Relaxed structures: Pm-3m ScAl3(111) on Pm-3m NbO(100)

3 cells of ScAl3(111) on 5 of NbO(100), with [10-1] along [011]; the film is strained by +3.2% and −0.7% in the plane and −0.4% along its normal. The learned potential PET-MAD placed the film on the substrate, for up to three pairs of terminations. DFT then relaxed up to 6 Å on each side of the interface, with the rest of the substrate held and the rest of the film rigid, and the same atoms of each slab alone.

The interface (45 Al, 45 Nb, 45 O and 15 Sc atoms), relaxed in r2SCAN+rVV10:
150
Lattice="4.2084 4.2084 0 -12.6252 8.4168 0 0 0 35.84" pbc="T T F"
O -0.007 2.11 6.674
O -6.321 4.214 6.672
O -2.112 4.214 6.672
O 2.096 4.214 6.672
O -8.424 6.318 6.674
O -4.215 6.318 6.674
O -0.007 6.318 6.674
O -10.529 8.423 6.672
O -6.321 8.422 6.672
O -8.424 10.527 6.674
Nb -2.105 2.116 6.802
Nb 2.103 2.116 6.802
Nb -6.314 6.325 6.802
Nb -2.105 6.325 6.802
Nb -6.314 10.533 6.802
Nb -0.005 2.11 8.695
Nb -2.107 4.202 8.695
Nb 2.101 4.202 8.695
Nb -8.422 6.319 8.695
Nb -4.213 6.319 8.695
Nb -0.005 6.319 8.695
Nb -10.524 8.41 8.695
Nb -6.315 8.41 8.695
Nb -2.107 8.41 8.695
Nb -8.422 10.527 8.695
O -0.004 0.006 8.864
O -4.212 4.214 8.864
O -0.004 4.214 8.864
O -8.421 8.423 8.864
O -4.212 8.423 8.864
O -0.005 2.107 10.889
O -6.324 4.215 10.888
O -2.115 4.215 10.888
O 2.093 4.215 10.888
O -8.422 6.315 10.889
O -4.213 6.315 10.889
O -0.005 6.315 10.889
O -10.532 8.424 10.888
O -6.324 8.424 10.888
O -8.422 10.524 10.889
Nb -2.107 2.11 10.961
Nb 2.101 2.11 10.961
Nb -6.316 6.318 10.961
Nb -2.107 6.318 10.961
Nb -6.316 10.526 10.961
Nb 0.012 2.104 12.997
Nb -6.318 4.221 12.969
O -4.213 4.212 13.003
Nb -2.108 4.205 12.972
O 0 4.207 13.031
Nb 2.103 4.194 12.994
Nb -8.431 6.32 12.995
Nb -4.225 6.317 12.971
Nb 0.001 6.316 12.975
Nb -10.527 8.424 13.014
O -8.426 8.424 13.043
Nb -6.322 8.428 12.992
O -4.217 8.424 13.029
Nb -8.426 10.525 13.017
O -0.001 0 13.05
O -6.312 4.211 15.037
O -2.11 4.214 15.044
O -4.213 6.31 15.037
O -0.006 6.317 15.046
Nb -2.115 2.114 15.099
O -0.007 2.068 15.081
O 2.139 4.215 15.081
O -8.423 6.35 15.086
Nb -6.315 6.313 15.073
Nb -2.107 6.313 15.052
O -6.352 8.422 15.085
O -10.519 8.426 15.156
Nb -10.509 10.508 15.192
O -8.425 10.518 15.156
Nb -6.336 10.542 15.2
O -4.159 8.366 16.846
O -4.222 4.222 16.919
O -0.071 4.278 16.882
Nb -0.029 2.234 17.182
Nb -2.144 4.244 17.186
Nb 1.974 4.238 17.184
Nb -8.387 6.196 17.2
Nb -4.178 6.303 17.163
Nb -0.036 6.352 17.189
Nb -6.197 8.386 17.197
Nb -2.097 8.38 17.163
O -0.107 0.108 17.321
O -8.343 8.343 17.331
Nb -10.546 8.345 17.357
Nb -8.351 10.547 17.357
Al -5.901 10.108 19.416
Al 1.465 2.74 19.546
Al -4.235 4.23 19.506
Sc -2.129 6.334 19.607
Sc -0.59 0.587 19.666
Al -1.339 3.422 19.684
Al -7.134 5.07 19.65
Al 0.779 5.536 19.687
Al -5.072 7.132 19.652
Sc -7.905 7.904 19.661
Al -10.541 8.512 20.07
Al -8.518 10.536 20.069
Al -1.909 1.901 22.017
Al -2.621 4.702 22.04
Al -0.504 6.821 22.042
Al -3.337 7.541 22.022
Sc 0.19 4.011 22.118
Sc -5.425 5.418 22.073
Al -8.228 6.103 22.072
Al -6.112 8.22 22.073
Al 0.878 1.21 22.151
Al 2.99 3.322 22.152
Al -8.9 8.894 22.198
Sc -6.794 10.995 22.216
Al -0.277 2.374 24.465
Sc -3.083 3.075 24.465
Al 1.827 4.478 24.465
Al -0.978 5.179 24.465
Al -3.784 5.881 24.465
Al -6.59 6.582 24.465
Al -9.395 7.284 24.465
Al -1.68 7.985 24.465
Sc -4.485 8.686 24.465
Al -7.291 9.388 24.465
Sc -10.097 10.089 24.465
Al -7.992 12.193 24.465
Sc -0.753 0.745 26.774
Al 1.35 2.851 26.832
Al -1.475 3.546 26.834
Al -4.261 4.254 26.832
Al -7.086 4.949 26.834
Al 0.655 5.674 26.834
Sc -2.156 6.356 26.774
Al -4.956 7.077 26.834
Sc -7.767 7.759 26.774
Al -10.568 8.48 26.834
Al -5.664 9.865 26.832
Al -8.489 10.56 26.834
Sc 0.152 4.051 29.14
Sc -5.46 5.454 29.14
Sc -6.863 11.065 29.14
Al 0.906 1.26 29.209
Al -1.943 1.939 29.221
Al 2.944 3.297 29.209
Al -2.667 4.7 29.209
Al -8.278 6.102 29.209
Al -0.497 6.871 29.209
Al -3.346 7.55 29.221
Al -6.108 8.274 29.209
Al -8.957 8.953 29.221

The strained slab of Pm-3m ScAl3(111) alone (45 Al and 15 Sc atoms), relaxed in r2SCAN+rVV10:
60
Lattice="4.2084 4.2084 0 -12.6252 8.4168 0 0 0 23.04" pbc="T T F"
Al 1.343 2.883 6.699
Al -1.536 3.576 6.713
Al -4.268 4.286 6.699
Al -7.148 4.979 6.713
Al 0.648 5.756 6.719
Al -4.963 7.159 6.719
Al -10.575 8.561 6.719
Al -5.671 9.897 6.699
Al -8.55 10.59 6.713
Sc -0.773 0.788 6.864
Sc -2.176 6.399 6.864
Sc -7.787 7.802 6.864
Al 0.886 1.281 9.136
Al -1.975 1.982 9.141
Al 2.937 3.333 9.135
Al -2.675 4.736 9.135
Al -8.286 6.139 9.135
Al -0.517 6.892 9.136
Al -3.378 7.593 9.141
Al -6.129 8.295 9.136
Al -8.989 8.996 9.141
Sc 0.144 4.072 9.175
Sc -5.467 5.474 9.175
Sc -6.87 11.086 9.175
Al -0.325 2.436 11.521
Sc -3.13 3.137 11.521
Al 1.78 4.54 11.521
Al -1.026 5.241 11.521
Al -3.832 5.943 11.521
Al -6.637 6.644 11.521
Al -9.443 7.346 11.521
Al -1.727 8.047 11.521
Sc -4.533 8.748 11.521
Al -7.339 9.45 11.521
Sc -10.144 10.151 11.521
Al -8.04 12.255 11.521
Sc -0.801 0.807 13.83
Sc -2.203 6.418 13.83
Sc -7.815 7.821 13.83
Al 1.303 2.913 13.888
Al -1.523 3.608 13.89
Al -4.308 4.316 13.888
Al -7.134 5.011 13.89
Al 0.607 5.736 13.89
Al -5.004 7.139 13.89
Al -10.615 8.542 13.89
Al -5.711 9.927 13.888
Al -8.537 10.622 13.89
Sc 0.104 4.113 16.196
Sc -5.507 5.516 16.196
Sc -6.91 11.127 16.196
Al 0.859 1.322 16.265
Al -1.991 2.001 16.277
Al 2.896 3.359 16.265
Al -2.715 4.762 16.265
Al -8.326 6.164 16.265
Al -0.544 6.933 16.265
Al -3.393 7.612 16.277
Al -6.155 8.336 16.265
Al -9.005 9.015 16.277
